Relaxed crystal structures

CaGdCoNi3 (R3m), relaxed in r2SCAN:
{"group": "R3m", "cell": {"a": 5.151, "c": 12.079}, "sites": [["Gd", "3a", 0, 0, 0.125], ["Ca", "3a", 0, 0, 0.8711], ["Co", "3a", 0, 0, 0.495], ["Ni", "9b", 0.5007, 0.4993, -0.0028]]}

Ca2CoMnN2 (P42/mnm), relaxed in r2SCAN:
{"group": "P4_2/mnm", "cell": {"a": 5.17, "c": 6.906}, "sites": [["Ca", "4d", 0, 0.5, 0.25], ["Mn", "2a", 0, 0, 0], ["Co", "2b", 0, 0, 0.5], ["N", "4f", 0.2552, 0.2552, 0]]}

CaGdCo4As4 (P4/mmm), relaxed in r2SCAN:
{"group": "P4/mmm", "cell": {"a": 4.007, "c": 9.975}, "sites": [["Ca", "1a", 0, 0, 0], ["Gd", "1d", 0.5, 0.5, 0.5], ["Co", "4i", 0, 0.5, 0.2529], ["As", "2g", 0, 0, 0.3667], ["As", "2h", 0.5, 0.5, 0.136]]}

CaLaCo2H6 (Fm-3m), relaxed in r2SCAN:
{"group": "Fm-3m", "cell": {"a": 7.204}, "sites": [["Ca", "4a", 0, 0, 0], ["La", "4b", 0.5, 0.5, 0.5], ["Co", "8c", 0.25, 0.25, 0.25], ["H", "24d", 0, 0.25, 0.25]]}
